Relaxed surfaces of AuRhTe4 (C2/m)

Miller indices refer to the conventional cell with roughly a = 12.8 Å, b = 4.1 Å, c = 7.3 Å, beta = 124.6°. A slab's termination, or an adsorbate's site, needn't be the most stable one. Unless it was free, the lattice is the bulk crystal's, which may come from another functional.

A (100) slab (2 Au, 2 Rh and 8 Te atoms), relaxed in RPBE:
12
Lattice="4.121 0 0 0 7.4929 0 0 0 23.0306" pbc="T T F"
Te 0 2.57 7.495
Te 2.06 6.627 7.599
Au 2.06 4.053 8.829
Rh 0 0.319 8.935
Te 2.06 1.525 10.172
Te 0 5.523 10.313
Te 2.06 6.204 12.717
Te 0 2.709 12.859
Rh 2.06 3.915 14.095
Au 0 0.18 14.201
Te 0 5.1 15.432
Te 2.06 1.663 15.535

A (100) slab with H added as an adsorbate (4 Au, 1 H, 4 Rh and 16 Te atoms), relaxed in RPBE with the first 12 atoms held:
25
Lattice="-8.242 0 0 -4.121 -7.4929 0 0 0 23.0306" pbc="T T F"
Te -8.242 -4.923 6.245
Te -4.121 -4.923 6.245
Te -6.181 -0.866 6.349
Te -2.06 -0.866 6.349
Au -6.181 -3.44 7.579
Au -2.06 -3.44 7.579
Rh -8.242 -7.174 7.685
Rh -4.121 -7.174 7.685
Te -10.302 -5.968 8.922
Te -6.181 -5.968 8.922
Te -8.242 -1.97 9.063
Te -4.121 -1.97 9.063
Te -4.12 -4.558 11.395
Te -6.227 -1.44 11.623
Te -2.011 -1.443 11.622
Te -8.242 -5.005 11.735
H -4.119 -6.271 11.904
Rh -6.161 -3.776 12.92
Rh -2.08 -3.777 12.92
Au -8.242 -7.479 13.107
Au -8.242 -0.188 13.191
Te -4.12 -2.578 14.289
Te -10.42 -6.015 14.379
Te -6.065 -6.015 14.376
Te -8.242 -2.829 14.406

A (100) slab with OH added as an adsorbate (4 Au, 1 H, 1 O, 4 Rh and 16 Te atoms), relaxed in RPBE with the first 12 atoms held:
26
Lattice="-8.242 0 0 -4.121 -7.4929 0 0 0 23.0306" pbc="T T F"
Te -8.242 -4.923 6.245
Te -4.121 -4.923 6.245
Te -6.181 -0.866 6.349
Te -2.06 -0.866 6.349
Au -6.181 -3.44 7.579
Au -2.06 -3.44 7.579
Rh -8.242 -7.174 7.685
Rh -4.121 -7.174 7.685
Te -10.302 -5.968 8.922
Te -6.181 -5.968 8.922
Te -8.242 -1.97 9.063
Te -4.121 -1.97 9.063
Te -8.239 -4.204 11.42
Te -5.983 -1.228 11.486
Te -2.264 -1.227 11.494
Te -4.125 -4.793 11.866
Au -8.246 -7.138 12.73
Au -4.124 -7.204 13.046
Rh -6.212 -3.434 13.01
Rh -2.042 -3.433 13.002
Te -8.249 -2.098 14.281
Te -9.731 -5.561 14.446
Te -6.783 -5.556 14.458
Te -4.13 -2.573 14.474
O -4.221 -3.91 16.035
H -3.699 -3.522 16.76

A (100) slab (4 Au, 4 Rh and 16 Te atoms), relaxed in RPBE with the first 12 atoms held:
24
Lattice="-8.242 0 0 -4.121 -7.4929 0 0 0 23.0306" pbc="T T F"
Te -8.242 -4.923 6.245
Te -4.121 -4.923 6.245
Te -6.181 -0.866 6.349
Te -2.06 -0.866 6.349
Au -6.181 -3.44 7.579
Au -2.06 -3.44 7.579
Rh -8.242 -7.174 7.685
Rh -4.121 -7.174 7.685
Te -10.302 -5.968 8.922
Te -6.181 -5.968 8.922
Te -8.242 -1.97 9.063
Te -4.121 -1.97 9.063
Te -6.061 -1.327 11.378
Te -2.148 -1.337 11.365
Te -8.219 -4.632 11.496
Te -4.099 -4.845 11.868
Au -8.22 -7.293 12.813
Rh -6.218 -3.503 12.921
Rh -1.98 -3.504 12.921
Au -4.105 -7.246 13.037
Te -4.098 -2.337 14.2
Te -8.222 -2.171 14.194
Te -6.727 -5.55 14.506
Te -9.705 -5.548 14.514

A (100) slab with H added as an adsorbate (4 Au, 1 H, 4 Rh and 16 Te atoms), relaxed in RPBE with the first 12 atoms held:
25
Lattice="-8.242 0 0 -4.121 -7.4929 0 0 0 23.0306" pbc="T T F"
Te -8.242 -4.923 6.245
Te -4.121 -4.923 6.245
Te -6.181 -0.866 6.349
Te -2.06 -0.866 6.349
Au -6.181 -3.44 7.579
Au -2.06 -3.44 7.579
Rh -8.242 -7.174 7.685
Rh -4.121 -7.174 7.685
Te -10.302 -5.968 8.922
Te -6.181 -5.968 8.922
Te -8.242 -1.97 9.063
Te -4.121 -1.97 9.063
Te -2.074 -1.326 11.212
Te -8.323 -4.558 11.836
Te -6.285 -0.89 11.83
Te -4.166 -4.512 11.867
Au -8.274 -7.049 13.028
Rh -2.114 -3.241 13.04
Au -4.207 -7.028 13.083
Rh -6.248 -3.31 13.076
Te -6.248 -5.683 14.348
Te -4.162 -2.013 14.292
Te -8.301 -2.083 14.366
Te -9.989 -4.694 15.282
H -2.475 -3.663 16.413

A (100) slab with H added as an adsorbate (4 Au, 1 H, 4 Rh and 16 Te atoms), relaxed in RPBE with the first 12 atoms held:
25
Lattice="-8.242 0 0 -4.121 -7.4929 0 0 0 23.0306" pbc="T T F"
Te -8.242 -4.923 6.245
Te -4.121 -4.923 6.245
Te -6.181 -0.866 6.349
Te -2.06 -0.866 6.349
Au -6.181 -3.44 7.579
Au -2.06 -3.44 7.579
Rh -8.242 -7.174 7.685
Rh -4.121 -7.174 7.685
Te -10.302 -5.968 8.922
Te -6.181 -5.968 8.922
Te -8.242 -1.97 9.063
Te -4.121 -1.97 9.063
Te -2.052 -1.396 11.256
Te -6.067 -1.184 11.412
Te -8.325 -4.626 11.694
Te -4.148 -4.678 11.943
Au -8.252 -7.193 12.811
Au -4.26 -7.069 13.048
Rh -2.034 -3.359 13.049
Rh -6.276 -3.347 12.98
Te -4.159 -2.106 14.229
Te -8.232 -1.958 14.23
Te -6.743 -5.517 14.435
H -10.226 -6.364 14.78
Te -9.729 -4.805 15.235

A (100) slab (4 Au, 4 Rh and 16 Te atoms), relaxed in RPBE with the first 12 atoms held:
24
Lattice="-8.242 0 0 -4.121 -7.4929 0 0 0 23.0306" pbc="T T F"
Te -8.242 -4.923 6.245
Te -4.121 -4.923 6.245
Te -6.181 -0.866 6.349
Te -2.06 -0.866 6.349
Au -6.181 -3.44 7.579
Au -2.06 -3.44 7.579
Rh -8.242 -7.174 7.685
Rh -4.121 -7.174 7.685
Te -10.302 -5.968 8.922
Te -6.181 -5.968 8.922
Te -8.242 -1.97 9.063
Te -4.121 -1.97 9.063
Te -2.036 -1.206 11.17
Te -8.313 -4.449 11.829
Te -4.193 -4.319 11.832
Te -6.294 -0.761 11.938
Rh -2.124 -3.122 12.961
Au -8.321 -6.917 13.122
Au -4.259 -6.886 13.074
Rh -6.249 -3.241 13.142
Te -4.142 -1.956 14.342
Te -6.263 -5.605 14.386
Te -8.312 -2.107 14.484
Te -10.069 -4.13 15.429

A (100) slab with O added as an adsorbate (4 Au, 1 O, 4 Rh and 16 Te atoms), relaxed in RPBE with the first 12 atoms held:
25
Lattice="-8.242 0 0 -4.121 -7.4929 0 0 0 23.0306" pbc="T T F"
Te -8.242 -4.925 6.244
Te -4.121 -4.925 6.244
Te -6.181 -0.872 6.347
Te -2.06 -0.872 6.347
Au -6.181 -3.448 7.581
Au -2.06 -3.448 7.581
Rh -8.242 -7.179 7.682
Rh -4.121 -7.179 7.682
Te -10.302 -5.975 8.92
Te -6.181 -5.975 8.92
Te -8.242 -1.979 9.057
Te -4.121 -1.979 9.057
Te -6.267 -1.337 11.363
Te -1.975 -1.337 11.363
Te -4.121 -4.708 11.651
Te -8.242 -4.85 11.844
Au -8.242 -7.286 12.945
Au -4.121 -7.277 12.878
Rh -6.15 -3.496 12.945
Rh -2.092 -3.496 12.945
Te -8.242 -2.276 14.22
Te -4.121 -2.186 14.178
Te -10.607 -5.601 14.494
Te -5.877 -5.601 14.494
O -4.121 -5.234 15.485

A (100) slab with O added as an adsorbate (4 Au, 1 O, 4 Rh and 16 Te atoms), relaxed in RPBE with the first 12 atoms held:
25
Lattice="-8.242 0 0 -4.121 -7.4929 0 0 0 23.0306" pbc="T T F"
Te -8.242 -4.925 6.244
Te -4.121 -4.925 6.244
Te -6.181 -0.872 6.347
Te -2.06 -0.872 6.347
Au -6.181 -3.448 7.581
Au -2.06 -3.448 7.581
Rh -8.242 -7.179 7.682
Rh -4.121 -7.179 7.682
Te -10.302 -5.975 8.92
Te -6.181 -5.975 8.92
Te -8.242 -1.979 9.057
Te -4.121 -1.979 9.057
Te -8.242 -4.28 11.324
Te -5.96 -1.266 11.513
Te -2.282 -1.266 11.513
Te -4.121 -4.825 11.806
Au -8.242 -7.161 12.778
Au -4.121 -7.263 12.945
Rh -6.228 -3.5 12.947
Rh -2.014 -3.5 12.947
Te -8.242 -2.163 14.181
Te -9.724 -5.576 14.486
Te -6.76 -5.576 14.486
Te -4.121 -2.994 14.55
O -4.121 -4.523 15.659

A (100) slab with N added as an adsorbate (4 Au, 1 N, 4 Rh and 16 Te atoms), relaxed in RPBE with the first 12 atoms held:
25
Lattice="-8.242 0 0 -4.121 -7.4929 0 0 0 23.0306" pbc="T T F"
Te -8.242 -4.923 6.245
Te -4.121 -4.923 6.245
Te -6.181 -0.866 6.349
Te -2.06 -0.866 6.349
Au -6.181 -3.44 7.579
Au -2.06 -3.44 7.579
Rh -8.242 -7.174 7.685
Rh -4.121 -7.174 7.685
Te -10.302 -5.968 8.922
Te -6.181 -5.968 8.922
Te -8.242 -1.97 9.063
Te -4.121 -1.97 9.063
Te -2.08 -1.372 11.284
Te -6.233 -1.258 11.413
Te -3.994 -4.676 11.839
Te -8.2 -4.612 11.955
Au -8.185 -7.11 12.79
Au -4.042 -7.209 12.895
Rh -6.067 -3.392 13.087
Rh -2.07 -3.33 13.102
Te -4.152 -1.938 14.236
Te -8.155 -2.101 14.297
Te -5.631 -5.564 14.558
Te -2.573 -4.099 15.583
N -4.148 -5.248 15.86

A (100) slab (4 Au, 4 Rh and 16 Te atoms), relaxed in RPBE with the first 12 atoms held:
24
Lattice="-8.242 0 0 -4.121 -7.4929 0 0 0 23.0306" pbc="T T F"
Te -8.242 -4.923 6.245
Te -4.121 -4.923 6.245
Te -6.181 -0.866 6.349
Te -2.06 -0.866 6.349
Au -6.181 -3.44 7.579
Au -2.06 -3.44 7.579
Rh -8.242 -7.174 7.685
Rh -4.121 -7.174 7.685
Te -10.302 -5.968 8.922
Te -6.181 -5.968 8.922
Te -8.242 -1.97 9.063
Te -4.121 -1.97 9.063
Te -6.184 -1.29 11.47
Te -2.058 -1.29 11.47
Te -8.242 -4.805 11.614
Te -4.121 -4.79 11.592
Rh -6.177 -3.587 12.841
Rh -2.065 -3.587 12.841
Au -4.121 -7.318 12.931
Au -8.242 -7.309 12.962
Te -8.242 -2.397 14.165
Te -4.121 -2.389 14.173
Te -10.331 -5.834 14.285
Te -6.153 -5.834 14.285
